Relaxed surfaces of CoO (P63mc)

Miller indices refer to the conventional cell with roughly a = 3.2 Å, c = 5.2 Å. A slab's termination, or an adsorbate's site, needn't be the most stable one. Unless it was free, the lattice is the bulk crystal's, which may come from another functional.

A (10-10) slab with H2O added as an adsorbate (32 Co, 2 H and 33 O atoms), relaxed in r2SCAN with the first 16 atoms held:
67
Lattice="5.2351 6.3571 0 -5.2351 6.3571 0 0 0 23.2619" pbc="T T F"
O -0.712 3.148 5.783
O -0.709 6.327 5.781
O 4.525 6.327 5.781
O -0.709 9.505 5.782
Co -2.486 3.229 6.141
Co -2.482 6.41 6.138
Co 2.752 6.404 6.14
Co -2.482 9.585 6.141
Co -0.062 1.58 6.597
Co -0.063 4.758 6.597
Co -0.06 7.937 6.597
Co -0.061 11.117 6.597
O -3.347 4.789 6.702
O 1.886 4.784 6.704
O -3.349 7.965 6.702
O 1.889 7.962 6.702
O -0.621 1.598 8.518
O -0.622 4.771 8.517
O -0.621 7.948 8.514
O -0.622 11.127 8.512
Co -2.585 4.769 8.562
Co 2.649 4.76 8.564
Co -2.585 7.949 8.565
Co 2.65 7.934 8.562
Co 0.023 3.182 9.438
Co -5.212 6.356 9.421
Co 0.022 6.356 9.431
Co 0.024 9.534 9.425
O 1.993 3.172 9.489
O 1.992 6.344 9.481
O -3.243 6.354 9.478
O 1.994 9.527 9.467
Co -2.582 3.189 11.311
O -0.614 3.169 11.3
Co 2.637 6.347 11.335
O 4.607 6.328 11.274
Co -2.6 6.376 11.332
O -0.631 6.352 11.283
Co -2.6 9.548 11.346
O -0.629 9.523 11.277
Co 0.038 1.563 12.182
O -3.237 4.772 12.231
Co 0.021 4.772 12.224
Co 0.02 7.942 12.204
O 1.99 7.958 12.217
Co 0.029 11.106 12.2
O 1.987 4.777 12.266
O -3.235 7.962 12.263
O -0.693 1.539 14.034
Co -2.616 4.795 14.116
O -0.669 4.782 14.08
Co 2.584 7.893 14.089
O -0.694 7.989 14.087
O -0.745 11.086 14.064
Co 2.52 4.744 14.187
Co -2.661 7.977 14.179
Co -5.067 6.333 14.579
Co 0.158 6.412 14.635
Co 0.206 9.594 14.647
Co 0.002 3.14 14.936
O 1.871 3.153 14.984
O -3.305 6.327 14.967
O 1.934 6.344 15.019
O 2.005 9.499 15.007
H -2.116 3.105 16.187
O -1.201 3.094 16.609
H -1.156 2.298 17.149

A (10-10) slab with H2O added as an adsorbate (32 Co, 2 H and 33 O atoms), relaxed in r2SCAN with the first 16 atoms held:
67
Lattice="5.2351 6.3571 0 -5.2351 6.3571 0 0 0 23.2619" pbc="T T F"
O -0.712 3.148 5.783
O -0.709 6.327 5.781
O 4.525 6.327 5.781
O -0.709 9.505 5.782
Co -2.486 3.229 6.141
Co -2.482 6.41 6.138
Co 2.752 6.404 6.14
Co -2.482 9.585 6.141
Co -0.062 1.58 6.597
Co -0.063 4.758 6.597
Co -0.06 7.937 6.597
Co -0.061 11.117 6.597
O -3.347 4.789 6.702
O 1.886 4.784 6.704
O -3.349 7.965 6.702
O 1.889 7.962 6.702
O -0.62 1.598 8.517
O -0.62 4.772 8.518
O -0.62 7.949 8.514
O -0.621 11.128 8.512
Co -2.583 4.768 8.562
Co 2.649 4.763 8.565
Co -2.584 7.947 8.564
Co 2.651 7.937 8.562
Co 0.025 3.182 9.438
Co -5.211 6.357 9.421
Co 0.022 6.358 9.434
Co 0.026 9.535 9.423
O 1.995 3.172 9.485
O 1.992 6.347 9.481
O -3.241 6.353 9.479
O 1.996 9.528 9.472
Co -2.578 3.181 11.318
O -0.611 3.164 11.299
Co 2.638 6.347 11.335
O 4.607 6.334 11.272
Co -2.595 6.376 11.332
O -0.625 6.35 11.289
Co -2.594 9.547 11.34
O -0.624 9.524 11.275
Co 0.04 1.562 12.192
O -3.236 4.77 12.227
Co 0.029 4.763 12.225
Co 0.026 7.946 12.202
O 1.995 7.955 12.23
Co 0.028 11.112 12.197
O 1.995 4.774 12.263
O -3.231 7.963 12.26
O -0.679 1.53 14.05
Co -2.609 4.793 14.104
O -0.658 4.763 14.077
Co 2.595 7.886 14.109
O -0.688 8.022 14.088
O -0.741 11.089 14.064
Co 2.525 4.739 14.186
Co -2.657 7.989 14.173
Co -5.041 6.32 14.581
Co 0.123 6.422 14.619
Co 0.234 9.609 14.65
Co 0.007 3.133 14.96
O 1.876 3.154 14.995
O -3.279 6.329 14.962
O 1.907 6.339 14.991
O 2.023 9.498 15.025
H -2.113 3.144 16.21
O -1.195 3.167 16.624
H -1.141 2.421 17.228

A (10-10) slab with NH3 added as an adsorbate (32 Co, 3 H, 1 N and 32 O atoms), relaxed in r2SCAN with the first 16 atoms held:
68
Lattice="5.2351 6.3571 0 -5.2351 6.3571 0 0 0 23.2619" pbc="T T F"
O -0.712 3.148 5.783
O -0.709 6.327 5.781
O 4.525 6.327 5.781
O -0.709 9.505 5.782
Co -2.486 3.229 6.141
Co -2.482 6.41 6.138
Co 2.752 6.404 6.14
Co -2.482 9.585 6.141
Co -0.062 1.58 6.597
Co -0.063 4.758 6.597
Co -0.06 7.937 6.597
Co -0.061 11.117 6.597
O -3.347 4.789 6.702
O 1.886 4.784 6.704
O -3.349 7.965 6.702
O 1.889 7.962 6.702
O -0.62 1.589 8.516
O -0.622 4.772 8.512
O -0.623 7.953 8.512
O -0.62 11.136 8.519
Co -2.586 4.77 8.565
Co 2.652 4.758 8.563
Co -2.587 7.94 8.565
Co 2.652 7.948 8.563
Co 0.023 3.177 9.425
Co -5.21 6.361 9.445
Co 0.028 6.358 9.418
Co 0.022 9.537 9.425
O 1.993 3.168 9.483
O -3.241 6.351 9.489
O 1.998 6.35 9.473
O 1.991 9.532 9.479
Co -2.598 3.197 11.333
O -0.629 3.166 11.275
O -0.626 6.347 11.268
Co -2.595 6.361 11.345
Co 2.662 6.368 11.317
O 4.629 6.35 11.311
Co -2.596 9.525 11.337
O -0.627 9.511 11.279
Co 0.033 1.599 12.23
Co 0.022 4.762 12.184
O 1.997 4.781 12.224
Co 0.032 7.928 12.199
O 2.002 7.951 12.235
Co 0.033 11.099 12.201
O -3.24 4.779 12.264
O -3.234 7.95 12.269
O -0.67 1.612 14.085
O -0.706 4.759 14.06
Co 2.575 4.755 14.103
O -0.715 7.88 14.067
Co 2.612 7.965 14.119
O -0.697 11.079 14.062
Co -2.669 4.779 14.181
Co -2.683 7.907 14.187
Co 0.228 3.204 14.598
Co 0.205 6.345 14.618
Co 0.167 9.51 14.583
O 1.979 3.154 15.035
O -3.355 6.324 14.979
O 1.984 6.334 15.009
O 1.927 9.492 14.993
Co 0.003 12.692 14.972
H 3.237 6.29 16.481
N 4.227 6.277 16.762
H 4.393 5.436 17.303
H 4.395 7.071 17.37

A (10-10) slab (32 Co and 32 O atoms), relaxed in r2SCAN with the first 16 atoms held:
64
Lattice="5.2351 6.3571 0 -5.2351 6.3571 0 0 0 23.2619" pbc="T T F"
O -0.712 3.148 5.783
O -0.709 6.327 5.781
O 4.525 6.327 5.781
O -0.709 9.505 5.782
Co -2.486 3.229 6.141
Co -2.482 6.41 6.138
Co 2.752 6.404 6.14
Co -2.482 9.585 6.141
Co -0.062 1.58 6.597
Co -0.063 4.758 6.597
Co -0.06 7.937 6.597
Co -0.061 11.117 6.597
O -3.347 4.789 6.702
O 1.886 4.784 6.704
O -3.349 7.965 6.702
O 1.889 7.962 6.702
O -0.623 1.596 8.514
O -0.623 4.775 8.514
O -0.622 7.952 8.514
O -0.622 11.13 8.514
Co -2.587 4.765 8.565
Co 2.649 4.765 8.565
Co -2.586 7.943 8.564
Co 2.649 7.942 8.565
Co 0.023 3.181 9.425
Co -5.212 6.359 9.425
Co 0.023 6.359 9.427
Co 0.024 9.538 9.427
O 1.992 3.172 9.481
O 1.993 6.349 9.482
O -3.242 6.351 9.482
O 1.993 9.528 9.481
Co -2.594 3.176 11.336
O -0.625 3.166 11.28
O -0.625 6.347 11.282
O 4.61 6.345 11.279
Co -2.594 6.359 11.337
Co 2.64 6.354 11.337
Co -2.595 9.537 11.335
O -0.625 9.526 11.281
Co 0.03 1.58 12.197
O -3.238 4.77 12.247
Co 0.028 4.759 12.199
O 1.992 4.77 12.25
Co 0.03 7.94 12.199
O 1.994 7.948 12.248
O -3.241 7.952 12.248
Co 0.032 11.119 12.198
O -0.733 1.6 14.059
O -0.727 4.78 14.063
O -0.729 7.963 14.061
O -0.733 11.143 14.059
Co -2.677 4.752 14.163
Co 2.553 4.754 14.167
Co -2.679 7.937 14.165
Co 2.552 7.93 14.166
Co 0.132 3.217 14.623
Co -5.092 6.402 14.616
Co 0.131 6.405 14.625
Co 0.136 9.588 14.619
O 1.907 3.145 14.985
O -3.321 6.322 14.978
O 1.906 6.321 14.984
O 1.907 9.501 14.981
